Relaxed structures: W(110) on NbN(110) (rock salt structure)

The metal film is strained to fit the substrate, and the learned potential PET-MAD placed it. DFT then relaxed the substrate's upper half and the film's two nearest planes, with the rest of the film rigid.

The substrate's slab alone (18 N and 18 Nb atoms), relaxed in r2SCAN+rVV10:
36
Lattice="3.1134 4.4031 0 -6.2269 4.4031 0 0 0 27.7785" pbc="T T F"
N 0 2.194 5.5
N -3.114 6.598 5.5
N 0 6.598 5.5
Nb 0 0.022 5.72
Nb -3.114 4.425 5.72
Nb 0 4.425 5.72
Nb -1.557 1.99 6.86
Nb -4.67 6.393 6.86
Nb -1.557 6.393 6.86
N -4.67 4.137 7.06
N -1.557 4.137 7.06
N 1.557 4.137 7.06
Nb 0 0 8.599
N -3.113 2.201 8.599
N 0 2.201 8.599
Nb -3.114 4.403 8.599
Nb 0 4.403 8.599
N -3.113 6.605 8.599
Nb -4.698 6.315 10.049
Nb -1.548 6.309 10.019
Nb -1.55 1.979 10.069
N -4.659 4.116 10.149
N -1.56 4.154 10.171
N 1.552 4.165 10.167
N -3.099 6.473 11.624
N 0.025 2.055 11.66
N -0.015 6.42 11.661
Nb -3.151 4.225 11.819
Nb 0.04 4.259 11.916
Nb -3.041 8.627 11.855
Nb -1.521 2.249 13.032
Nb -1.584 6.36 13.049
N 1.597 4.23 13.079
Nb -4.647 6.047 13.071
N -4.678 4.022 13.409
N -1.545 4.256 13.353

The substrate's slab alone (18 N and 18 Nb atoms), relaxed in r2SCAN+rVV10:
36
Lattice="3.1134 4.4031 0 -6.2269 4.4031 0 0 0 27.7785" pbc="T T F"
N 0 2.194 5.5
N -3.114 6.598 5.5
N 0 6.598 5.5
Nb 0 0.022 5.72
Nb -3.114 4.425 5.72
Nb 0 4.425 5.72
Nb -1.557 1.99 6.86
Nb -4.67 6.393 6.86
Nb -1.557 6.393 6.86
N -4.67 4.137 7.06
N -1.557 4.137 7.06
N 1.557 4.137 7.06
Nb 0 0 8.599
N -3.113 2.201 8.599
N 0 2.201 8.599
Nb -3.114 4.403 8.599
Nb 0 4.403 8.599
N -3.113 6.605 8.599
Nb -1.557 1.927 10.031
Nb -4.67 6.33 10.031
Nb -1.554 6.331 10.031
N -4.673 4.14 10.174
N -1.558 4.14 10.174
N 1.554 4.14 10.174
N -0.002 1.963 11.641
N -3.115 6.366 11.64
N -0.002 6.365 11.642
Nb -3.116 4.182 11.889
Nb -0.003 4.182 11.89
Nb -3.117 8.585 11.891
Nb -1.559 2.091 13.028
Nb -4.672 6.494 13.027
Nb -1.559 6.493 13.027
N -4.673 4.307 13.277
N -1.56 4.307 13.278
N 1.553 4.307 13.277

The strained film alone (24 W atoms), relaxed in r2SCAN+rVV10:
24
Lattice="3.1134 4.4031 0 -6.2269 4.4031 0 0 0 27.7785" pbc="T T F"
W 0.021 1.377 15.491
W -2.574 2.111 15.491
W 1.578 3.578 15.491
W -1.017 4.312 15.491
W -3.612 5.046 15.491
W -2.055 7.248 15.491
W -0.497 2.842 17.682
W -3.092 3.576 17.682
W -5.687 4.31 17.682
W 1.059 5.044 17.682
W -1.535 5.778 17.682
W -4.13 6.511 17.682
W 0.021 1.374 19.958
W -2.573 2.108 19.958
W 1.578 3.576 19.958
W -1.017 4.309 19.958
W -3.611 5.043 19.958
W -2.054 7.245 19.958
W -0.498 2.842 22.193
W -3.092 3.575 22.193
W -5.687 4.309 22.193
W 1.059 5.043 22.193
W -1.535 5.777 22.193
W -4.13 6.511 22.193
